Relaxed surfaces of ZrO2 (P21/c)

Miller indices refer to the conventional cell with roughly a = 5.2 Å, b = 5.2 Å, c = 5.3 Å, beta = 99.4°. A slab's termination, or an adsorbate's site, needn't be the most stable one. Unless it was free, the lattice is the bulk crystal's, which may come from another functional.

A (11-1) slab (32 O and 16 Zr atoms), relaxed in r2SCAN:
48
Lattice="6.7827 0 0 3.2545 6.579 0 0 0 27.0086" pbc="T T F"
O 6.7 4.938 7.508
O 4.945 2.575 8.048
O 2.916 5.8 7.952
Zr 4.935 4.834 8.396
O 1.837 0.375 8.453
O 7.995 2.772 8.631
Zr 6.602 1.175 8.669
Zr 8.081 4.84 8.928
Zr 3.161 1.885 8.951
O 4.63 0.435 9.47
O 3.313 3.879 9.656
O 6.136 4.689 9.997
O 6.85 0.919 10.644
O 2.87 1.626 11.035
O 8.338 5.058 11.242
Zr 4.878 0.684 11.588
O 5.054 2.739 11.757
Zr 3.084 3.689 11.804
Zr 6.376 4.314 12
O 4.414 5.236 12.094
Zr 1.356 0.684 12.279
O 7.896 2.901 12.593
O 6.597 6.353 12.785
O 6.204 0.522 13.147
O 3.286 3.318 13.861
O 6.147 4.066 14.224
O 1.594 0.939 14.415
Zr 8.133 3.156 14.73
O 8.33 5.184 14.914
Zr 6.368 6.105 15.009
Zr 6.406 0.152 15.205
O 4.436 1.101 15.251
Zr 4.612 3.156 15.421
O 4.407 5.361 15.767
O 6.619 2.214 15.973
O 2.64 2.922 16.365
O 6.608 5.73 17.012
O 9.431 6.541 17.352
O 4.86 3.406 17.538
Zr 6.328 1.956 18.058
Zr 4.663 5.579 18.081
Zr 2.888 2.665 18.339
O 1.494 1.069 18.377
O 7.653 3.465 18.556
Zr 7.809 5.585 18.612
O 4.544 1.266 18.96
O 3.046 4.619 19.056
O 6.044 5.481 19.5

A (111) slab (32 O and 16 Zr atoms), relaxed in r2SCAN:
48
Lattice="7.3399 0 0 -3.1082 6.7875 0 0 0 25.9144" pbc="T T F"
O 0.87 3.22 7.596
O 3.175 1.352 7.934
O 5.282 3.914 7.874
O 6.703 0.506 8.126
Zr 1.188 1.512 8.54
Zr 4.928 1.926 8.606
Zr -0.142 4.469 8.794
Zr 3.865 5.224 8.876
O 1.789 5.234 9.245
O -1.56 6.112 9.209
O -0.429 2.678 9.719
O 3.895 3.334 9.854
O 4.689 0.941 10.402
O 1.729 1.588 10.601
O 3.789 5.886 10.834
O -0.116 4.94 11.009
Zr 1.75 5.926 11.333
Zr -1.638 6.412 11.449
Zr 3.623 2.35 11.622
Zr 0.195 2.804 11.731
O 2.09 3.802 12.057
O 5.519 2.836 12.213
O 3.307 0.364 12.478
O 0.381 1.025 12.695
O -2.063 5.421 13.22
O 2.35 6.081 13.436
O 0.139 3.61 13.701
O 3.567 2.644 13.858
Zr 5.462 3.642 14.183
Zr 2.034 4.096 14.293
Zr 7.295 0.034 14.465
Zr 3.908 0.519 14.581
O 5.773 1.505 14.905
O 1.869 0.56 15.081
O 3.928 4.858 15.314
O 0.969 5.505 15.513
O 1.762 3.112 16.06
O -1.253 3.767 16.196
O -0.123 0.334 16.705
O 3.869 1.211 16.669
Zr 1.793 1.222 17.038
Zr 5.8 1.977 17.12
Zr 0.73 4.519 17.308
Zr 4.469 4.934 17.374
O -1.045 5.94 17.788
O 0.376 2.531 18.04
O 2.482 5.094 17.98
O 4.787 3.225 18.319

A (110) slab (24 O and 12 Zr atoms), relaxed in r2SCAN:
36
Lattice="5.3314 0 0 -0.8428 7.2914 0 0 0 24.5304" pbc="T T F"
O 1.336 6.054 7.635
O 4.142 6.125 7.591
O 3.881 3.101 7.723
O 1.159 2.537 7.892
Zr 0.987 0.45 7.963
Zr 0.066 4.381 8.085
O 2.623 0.744 9.128
Zr 2.807 6.227 9.187
Zr 2.805 2.802 9.334
O 5.267 0.368 9.587
O 1.535 4.486 9.658
O 4.21 4.571 9.778
O 3.982 2.37 11.143
O 1.301 2.312 11.212
O 2.851 6.615 11.3
Zr 0.094 4.059 11.49
Zr 0.05 0.627 11.667
O 0.182 6.122 11.788
O 1.779 4.318 12.742
Zr 2.753 2.521 12.864
Zr 1.867 6.381 13.04
O 4.441 3.825 13.23
O 1.502 0.837 13.319
O 4.153 0.779 13.388
O 3.082 5.869 14.752
O 2.868 2.781 14.943
O 0.426 5.954 14.873
Zr -0.002 0.346 15.196
Zr 4.485 4.213 15.343
O 0.18 2.404 15.403
Zr 1.894 6.059 16.445
O 1.644 0.612 16.638
Zr 1.816 2.699 16.568
O 4.253 0.048 16.807
O 3.149 4.315 16.94
O 0.625 4.386 16.896
